Relaxed structures: Fm-3m CoSi2(110) on Pm-3m Cu3Au(110)

1 cell of CoSi2(110) on 1 of Cu3Au(110), with [1-10] along [001]; the film is strained by −0.7% and −0.7% in the plane and +0.6% along its normal. The learned potential PET-MAD placed the film on the substrate, for up to three pairs of terminations. DFT then relaxed up to 6 Å on each side of the interface, with the rest of the substrate held and the rest of the film rigid, and the same atoms of each slab alone.

The interface (5 Au, 7 Co, 15 Cu and 14 Si atoms), relaxed in r2SCAN+rVV10:
41
Lattice="3.726 0 0 0 5.2693 0 0 0 38.4" pbc="T T F"
Au 0.001 2.634 6.816
Cu 3.724 0 6.892
Cu 1.863 1.32 8.078
Cu 1.863 3.95 8.076
Cu 3.716 2.634 9.427
Au 0.002 5.268 9.449
Cu 1.863 1.324 10.728
Cu 1.863 3.948 10.731
Cu 0 0 12.044
Au 0 2.635 12.044
Cu 1.863 1.317 13.361
Cu 1.863 3.952 13.361
Au 0 0.003 14.684
Cu 0.001 2.64 14.691
Cu 1.863 1.322 15.964
Cu 1.862 3.96 15.987
Au 3.725 2.636 17.328
Cu 3.725 0.013 17.351
Cu 1.861 1.261 18.5
Cu 1.862 4.01 18.511
Co 3.722 1.317 20.256
Si 1.859 2.654 20.454
Si 1.859 5.248 20.476
Si 3.721 0.022 22.224
Si 3.721 2.595 22.23
Co 1.858 3.941 22.268
Co 3.721 1.303 24.107
Si 1.858 2.619 24.14
Si 1.858 5.257 24.146
Si 3.721 2.608 26.011
Co 1.858 3.935 26.011
Si 3.72 5.261 26.011
Co 3.719 1.301 27.912
Si 1.858 2.625 27.871
Si 1.858 5.249 27.869
Co 1.857 3.937 29.738
Si 3.721 0.004 29.797
Si 3.721 2.602 29.796
Si 1.855 2.612 31.591
Si 1.855 5.262 31.594
Co 3.716 1.304 31.656

The slab of Pm-3m Cu3Au(110) alone (5 Au and 15 Cu atoms), relaxed in r2SCAN+rVV10:
20
Lattice="3.726 0 0 0 5.2693 0 0 0 25.6" pbc="T T F"
Au 0.001 2.634 7.007
Cu 3.724 0 7.083
Cu 1.863 1.32 8.269
Cu 1.863 3.95 8.267
Cu 3.716 2.634 9.618
Au 0.002 5.268 9.64
Cu 1.863 1.324 10.919
Cu 1.863 3.948 10.922
Cu 0 0 12.235
Au 0 2.635 12.235
Cu 1.863 1.317 13.552
Cu 1.863 3.952 13.552
Au 0 0 14.87
Cu 0 2.635 14.887
Cu 1.862 1.323 16.17
Cu 1.862 3.946 16.171
Cu 3.725 0 17.534
Au 3.725 2.635 17.578
Cu 1.862 1.214 18.635
Cu 1.862 4.054 18.635

The strained slab of Fm-3m CoSi2(110) alone (7 Co and 14 Si atoms), relaxed in r2SCAN+rVV10:
21
Lattice="3.726 0 0 0 5.2693 0 0 0 25.6" pbc="T T F"
Co 3.719 1.302 7.092
Si 1.856 2.623 7.219
Si 1.856 5.251 7.219
Si 3.719 0.009 9.014
Si 3.719 2.596 9.014
Co 1.856 3.937 9.038
Co 3.719 1.302 10.901
Si 1.856 2.622 10.925
Si 1.856 5.252 10.925
Si 3.719 2.61 12.799
Co 1.856 3.937 12.799
Si 3.718 5.263 12.799
Co 3.717 1.303 14.7
Si 1.856 2.627 14.659
Si 1.856 5.251 14.657
Co 1.855 3.939 16.526
Si 3.719 0.006 16.585
Si 3.719 2.605 16.584
Co 3.715 1.306 18.444
Si 1.854 2.615 18.378
Si 1.853 5.264 18.382

The interface (5 Au, 7 Co, 15 Cu and 14 Si atoms), relaxed in r2SCAN+rVV10:
41
Lattice="3.726 0 0 0 5.2693 0 0 0 38.4" pbc="T T F"
Cu 1.862 1.419 6.803
Cu 1.863 3.848 6.803
Au 0 5.269 7.835
Cu 3.725 2.635 7.89
Cu 1.863 1.297 9.267
Cu 1.863 3.973 9.268
Cu 3.725 0 10.525
Au 0.001 2.634 10.546
Cu 1.863 1.317 11.845
Cu 1.863 3.952 11.845
Au 0 0 13.163
Cu 0 2.635 13.163
Cu 1.863 1.314 14.491
Cu 1.863 3.956 14.49
Cu 0 0.002 15.797
Au 0.001 2.636 15.788
Cu 1.864 1.333 17.111
Cu 1.864 3.942 17.11
Au 0.001 0.002 18.41
Cu 0.003 2.637 18.424
Co 1.87 2.637 20.292
Si 0.007 1.332 20.476
Si 0.007 3.942 20.476
Si 1.871 1.341 22.237
Si 1.871 3.933 22.237
Co 0.008 0.003 22.258
Si 0.008 1.32 24.14
Co 1.871 2.637 24.107
Si 0.008 3.954 24.14
Co 0.008 0.002 26.01
Si 1.87 1.329 26.01
Si 1.872 3.945 26.01
Si 0.008 1.317 27.868
Co 1.869 2.638 27.911
Si 0.008 3.962 27.87
Co 0.007 0.005 29.737
Si 1.871 1.341 29.796
Si 1.871 3.939 29.795
Si 0.005 1.33 31.593
Si 0.006 3.95 31.59
Co 1.867 2.641 31.655

The slab of Pm-3m Cu3Au(110) alone (5 Au and 15 Cu atoms), relaxed in r2SCAN+rVV10:
20
Lattice="3.726 0 0 0 5.2693 0 0 0 25.6" pbc="T T F"
Cu 1.862 1.419 7.005
Cu 1.863 3.848 7.006
Au 0 5.269 8.038
Cu 3.725 2.635 8.093
Cu 1.863 1.297 9.47
Cu 1.863 3.973 9.471
Cu 3.725 0 10.728
Au 0.001 2.634 10.749
Cu 1.863 1.317 12.048
Cu 1.863 3.952 12.048
Au 0 0 13.366
Cu 0 2.635 13.366
Cu 1.863 1.304 14.704
Cu 1.863 3.965 14.704
Cu 0 0 16.009
Au 3.726 2.634 15.989
Cu 1.863 1.331 17.357
Cu 1.863 3.938 17.357
Au 0 0 18.608
Cu 3.725 2.634 18.556
